Relaxed point defects in YOF (P4/nmm)

Each is one defect in a periodic cell, named by the atoms that it adds and removes. Nearby atoms may have rearranged, and its site needn't be the most stable one. Unless it was free, the lattice is the bulk crystal's, which may come from another functional.

One O vacancy (F20O19Y20), relaxed in r2SCAN:
59
Lattice="3.8333 7.6667 -5.4504 3.8333 7.6667 5.4504 7.6667 -3.8333 5.4504" pbc="T T T"
Y 4.794 8.625 -4.28
F 2.878 4.825 -2.755
F 4.794 6.715 -2.723
Y 2.875 2.872 -1.17
Y 6.702 6.706 -1.152
Y 6.714 10.545 -1.152
O 4.759 2.841 -0.002
O 2.874 4.792 -0.018
O 6.69 4.78 -0.013
O 10.542 4.79 0.018
O 4.784 6.714 0.003
O 8.62 6.701 -0.003
O 6.708 8.625 0
O 8.632 10.536 0.003
O 6.726 12.47 -0.013
Y 4.78 4.784 1.144
Y 8.637 12.466 1.144
Y 4.789 0.958 1.17
Y 8.613 4.786 1.153
Y 4.789 8.631 1.152
Y 8.628 8.619 1.152
F 4.804 -0.96 2.731
F 2.875 0.958 2.716
F 4.79 2.869 2.728
F 8.625 2.875 2.725
F 2.872 4.787 2.716
F 6.705 4.758 2.696
F 4.79 6.696 2.72
F 8.619 6.71 2.723
F 12.446 6.71 2.731
F 6.708 8.625 2.734
F 10.537 8.628 2.734
F 8.627 10.554 2.72
F 10.545 12.463 2.716
F 6.742 0.955 2.755
F 10.508 4.795 2.755
Y 6.716 -0.97 4.306
Y 6.715 2.863 4.297
Y 10.536 2.887 4.297
Y 6.708 6.711 4.28
Y 10.534 6.72 4.306
Y 10.534 10.527 4.298
O 6.71 4.792 5.432
O 4.824 6.743 5.449
O 12.464 6.716 5.448
O 12.458 10.542 5.442
O 8.659 -0.991 5.452
O 6.72 0.94 5.463
O 8.625 2.875 5.459
O 10.53 4.81 5.463
O 8.591 6.741 5.452
O 10.542 8.626 5.469
Y 8.639 0.951 6.603
Y 8.611 4.799 6.603
Y 12.47 8.631 6.603
F 8.625 2.875 8.176
F 10.546 4.789 8.185
F 12.465 6.707 8.173
Y 10.549 2.889 9.748
